Relaxed structures: Pm-3m RuAl(100) on Fm-3m Rh(100)

4 cells of RuAl(100) on 5 of Rh(100), with [001] along [01-3]; the film is strained by +0.7% and +0.7% in the plane and −0.5% along its normal. The learned potential PET-MAD placed the film on the substrate, for up to three pairs of terminations. DFT then relaxed up to 6 Å on each side of the interface, with the rest of the substrate held and the rest of the film rigid, and the same atoms of each slab alone.

The interface (16 Al, 35 Rh and 16 Ru atoms), relaxed in r2SCAN+rVV10:
67
Lattice="2.6831 5.3662 0 -5.3662 2.6831 0 0 0 38.4" pbc="T T F"
Rh -5.361 2.68 7.475
Rh -2.678 2.68 7.475
Rh 0.005 2.68 7.475
Rh -2.678 5.363 7.475
Rh 0.005 5.363 7.475
Rh -1.34 1.339 9.283
Rh -4.023 4.022 9.283
Rh -1.34 4.022 9.283
Rh 1.343 4.022 9.283
Rh -1.34 6.706 9.283
Rh -5.366 2.683 11.176
Rh -2.683 2.683 11.176
Rh 0.001 2.683 11.176
Rh -2.683 5.366 11.176
Rh 0.001 5.366 11.176
Rh -1.342 1.342 13.071
Rh -4.025 4.025 13.071
Rh -1.342 4.025 13.071
Rh 1.342 4.025 13.071
Rh -1.342 6.708 13.071
Rh 0.001 5.366 14.929
Rh -5.364 2.685 14.971
Rh -2.684 2.684 14.972
Rh 0.004 2.682 14.97
Rh -2.683 5.364 14.971
Rh -1.366 1.315 16.846
Rh -1.312 4.051 16.847
Rh 1.317 4.051 16.847
Rh -1.313 6.68 16.846
Rh -4.023 4.025 16.861
Rh -0.049 2.615 18.684
Rh -2.631 2.75 18.678
Rh -2.748 5.416 18.683
Rh -2.612 7.998 18.68
Rh 0.006 5.365 18.989
Ru -0.795 0.732 20.797
Ru -3.4 1.875 20.797
Ru 0.751 3.488 20.794
Ru -1.864 4.629 20.794
Al -4.011 4.022 22.2
Al -1.326 2.682 22.28
Al -2.667 6.706 22.279
Al 0.014 5.362 22.353
Ru -0.637 0.686 23.717
Ru -3.356 2.029 23.718
Ru 0.704 3.333 23.717
Ru -2.016 4.675 23.717
Al -1.326 2.681 25.216
Al -4.009 4.022 25.231
Al 0.015 5.363 25.205
Al -2.667 6.705 25.216
Ru -0.655 0.668 26.69
Ru -3.339 2.01 26.69
Ru 0.686 3.351 26.69
Ru -1.997 4.693 26.69
Al -1.325 2.68 28.128
Al -4.009 4.022 28.128
Al 0.016 5.364 28.128
Al -2.667 6.705 28.128
Ru -0.655 0.667 29.688
Ru -3.338 2.009 29.688
Ru 0.687 3.35 29.688
Ru -1.997 4.692 29.688
Al -1.325 2.683 30.934
Al -4.008 4.025 30.934
Al 0.016 5.366 30.934
Al -2.667 6.708 30.934

The strained slab of Pm-3m RuAl(100) alone (16 Al and 16 Ru atoms), relaxed in r2SCAN+rVV10:
32
Lattice="2.6831 5.3662 0 -5.3662 2.6831 0 0 0 24" pbc="T T F"
Ru -0.977 0.556 6.96
Ru -3.004 2.116 6.96
Ru 1.021 3.458 6.96
Ru -2.32 4.58 6.96
Al -1.175 2.726 8.431
Al -4.148 3.971 8.431
Al -0.123 5.312 8.43
Al -2.517 6.751 8.431
Ru -0.702 0.648 9.848
Ru -3.28 2.024 9.848
Ru 0.744 3.366 9.848
Ru -2.043 4.672 9.848
Al -1.294 2.687 11.342
Al -4.03 4.01 11.342
Al -0.006 5.351 11.342
Al -2.635 6.711 11.342
Ru -0.65 0.665 12.802
Ru -3.333 2.006 12.802
Ru 0.692 3.348 12.802
Ru -1.991 4.69 12.802
Al -1.32 2.677 14.24
Al -4.003 4.019 14.24
Al 0.022 5.36 14.24
Al -2.661 6.702 14.24
Ru -0.649 0.664 15.8
Ru -3.333 2.006 15.8
Ru 0.692 3.347 15.8
Ru -1.991 4.689 15.8
Al -1.319 2.68 17.046
Al -4.003 4.021 17.046
Al 0.022 5.363 17.046
Al -2.661 6.705 17.046

The interface (16 Al, 35 Rh and 16 Ru atoms), relaxed in r2SCAN+rVV10:
67
Lattice="2.6831 5.3662 0 -5.3662 2.6831 0 0 0 38.4" pbc="T T F"
Rh -5.361 2.68 7.543
Rh -2.678 2.68 7.543
Rh 0.005 2.68 7.543
Rh -2.678 5.363 7.543
Rh 0.005 5.363 7.543
Rh -1.34 1.339 9.351
Rh -4.023 4.022 9.351
Rh -1.34 4.022 9.351
Rh 1.343 4.022 9.351
Rh -1.34 6.706 9.351
Rh -5.366 2.683 11.245
Rh -2.683 2.683 11.245
Rh 0.001 2.683 11.245
Rh -2.683 5.366 11.245
Rh 0.001 5.366 11.245
Rh -1.342 1.342 13.139
Rh -4.025 4.025 13.139
Rh -1.342 4.025 13.139
Rh 1.342 4.025 13.139
Rh -1.342 6.708 13.139
Rh -2.689 2.675 15.049
Rh 0.003 2.679 15.013
Rh -2.683 5.359 15.024
Rh 0.005 5.365 15.049
Rh -2.682 8.044 15.038
Rh -1.285 1.362 16.923
Rh -1.326 4.003 16.909
Rh 1.342 3.975 16.923
Rh -4.041 4.056 16.931
Rh -1.392 6.68 16.927
Rh 0.044 5.393 18.65
Rh -2.73 2.659 18.663
Rh 2.662 5.33 18.818
Rh -2.615 5.252 18.912
Rh -0.04 2.771 19.038
Al 1.892 3.85 20.726
Al -4.493 3.859 20.702
Al -1.901 2.437 20.841
Al -0.691 5.068 20.839
Ru 1.408 5.806 22.125
Ru -1.322 7.162 22.085
Ru 0.043 3.099 22.174
Ru -2.644 4.501 22.16
Al -1.996 2.45 23.627
Al -4.646 3.776 23.634
Al -0.613 5.154 23.626
Al -3.306 6.491 23.637
Ru 0.041 3.125 25.107
Ru -2.638 4.465 25.108
Ru 1.385 5.811 25.107
Ru -1.299 7.147 25.106
Al -1.97 2.453 26.559
Al -4.653 3.795 26.559
Al -0.628 5.137 26.559
Al -3.311 6.478 26.559
Ru 0.046 3.126 28.046
Ru -2.638 4.467 28.046
Ru 1.387 5.809 28.046
Ru -1.296 7.15 28.046
Al -1.967 2.454 29.51
Al -4.65 3.796 29.51
Al -0.625 5.138 29.51
Al -3.308 6.479 29.51
Ru 0.047 3.127 30.886
Ru -2.636 4.468 30.886
Ru 1.388 5.81 30.886
Ru -1.295 7.151 30.886

The strained slab of Pm-3m RuAl(100) alone (16 Al and 16 Ru atoms), relaxed in r2SCAN+rVV10:
32
Lattice="2.6831 5.3662 0 -5.3662 2.6831 0 0 0 23.04" pbc="T T F"
Al -1.969 2.416 6.511
Al -4.652 3.757 6.511
Al -0.627 5.099 6.511
Al -3.311 6.44 6.511
Ru 0.043 3.086 7.727
Ru -2.64 4.428 7.727
Ru 1.385 5.769 7.727
Ru -1.298 7.111 7.727
Al -1.969 2.416 9.294
Al -4.652 3.757 9.294
Al -0.628 5.099 9.294
Al -3.311 6.44 9.294
Ru 0.043 3.086 10.754
Ru -2.64 4.428 10.754
Ru 1.385 5.769 10.754
Ru -1.298 7.111 10.754
Al -1.97 2.415 12.212
Al -4.653 3.757 12.212
Al -0.628 5.098 12.212
Al -3.311 6.44 12.212
Ru 0.045 3.087 13.7
Ru -2.638 4.429 13.7
Ru 1.387 5.771 13.7
Ru -1.296 7.112 13.7
Al -1.967 2.416 15.163
Al -4.65 3.758 15.163
Al -0.625 5.099 15.163
Al -3.308 6.441 15.163
Ru 0.047 3.088 16.539
Ru -2.637 4.43 16.539
Ru 1.388 5.772 16.539
Ru -1.295 7.113 16.539
